Relaxed crystal structures

Co2B2O5 (P-1), relaxed in PBE:
{"group": "P-1", "cell": {"a": 3.209, "b": 6.214, "c": 9.245, "alpha": 104.3, "beta": 91.32, "gamma": 91.38}, "sites": [["Co", "2i", 0.729, 0.2198, 0.3592], ["Co", "2i", 0.2365, 0.3735, 0.1001], ["B", "2i", 0.7025, 0.6844, 0.3554], ["B", "2i", 0.3433, 0.8837, 0.1685], ["O", "2i", 0.2629, 0.6986, 0.0542], ["O", "2i", 0.2279, 0.0957, 0.1791], ["O", "2i", 0.7412, 0.479, 0.2581], ["O", "2i", 0.575, 0.8644, 0.2986], ["O", "2i", 0.7717, 0.7233, 0.5053]]}

ScCo2Sn (Fm-3m), relaxed in PBE:
{"group": "Fm-3m", "cell": {"a": 6.209}, "sites": [["Sc", "4a", 0, 0, 0], ["Sn", "4b", 0.5, 0.5, 0.5], ["Co", "8c", 0.25, 0.25, 0.25]]}

ScCo2Ge (Fm-3m), relaxed in PBE:
{"group": "Fm-3m", "cell": {"a": 5.957}, "sites": [["Sc", "4a", 0, 0, 0], ["Ge", "4b", 0.5, 0.5, 0.5], ["Co", "8c", 0.25, 0.25, 0.25]]}

ScCo2Sb (Fm-3m), relaxed in PBE:
{"group": "Fm-3m", "cell": {"a": 6.213}, "sites": [["Sc", "4a", 0, 0, 0], ["Sb", "4b", 0.5, 0.5, 0.5], ["Co", "8c", 0.25, 0.25, 0.25]]}

Sc2Co3Sb2 (R3m), relaxed in PBE:
{"group": "R3m", "cell": {"a": 4.341, "c": 21.173}, "sites": [["Sc", "3a", 0, 0, 0], ["Sc", "3a", 0, 0, 0.5086], ["Co", "3a", 0, 0, 0.1259], ["Co", "3a", 0, 0, 0.3813], ["Co", "3a", 0, 0, 0.6329], ["Sb", "3a", 0, 0, 0.253], ["Sb", "3a", 0, 0, 0.7572]]}

Sc3Co5Sb3 (Imm2), relaxed in PBE:
{"group": "Imm2", "cell": {"a": 4.353, "b": 13.045, "c": 6.174}, "sites": [["Sc", "2b", 0, 0.5, 0.738], ["Sc", "4d", 0, 0.1606, 0.7668], ["Sb", "2b", 0, 0.5, 0.2558], ["Sb", "4d", 0, 0.1644, 0.2544], ["Co", "4d", 0, 0.3336, 0.0033], ["Co", "2a", 0, 0, 0.5046], ["Co", "4d", 0, 0.3251, 0.5091]]}

CoScO3 (Pnma), relaxed in PBE:
{"group": "Pbnm", "cell": {"a": 4.931, "b": 5.319, "c": 7.209}, "sites": [["Sc", "4c", 0.9688, 0.0828, 0.25], ["Co", "4b", 0.5, 0, 0], ["O", "4c", 0.1327, 0.4496, 0.25], ["O", "8d", 0.6841, 0.3074, 0.0659]]}

Co5Sc2O12 (P-1), relaxed in PBE:
{"group": "P-1", "cell": {"a": 5.894, "b": 5.667, "c": 7.429, "alpha": 79.09, "beta": 101.85, "gamma": 61.14}, "sites": [["Sc", "2i", 0.4566, 0.7425, 0.1151], ["Co", "1c", 0, 0.5, 0], ["Co", "2i", 0.0115, 0.1551, 0.3344], ["Co", "2i", 0.0108, 0.6648, 0.3337], ["O", "2i", 0.2293, 0.1728, 0.9332], ["O", "2i", 0.2314, 0.6281, 0.936], ["O", "2i", 0.2079, 0.8247, 0.2839], ["O", "2i", 0.192, 0.3374, 0.2657], ["O", "2i", 0.1908, 0.0048, 0.6028], ["O", "2i", 0.1989, 0.4974, 0.6104]]}
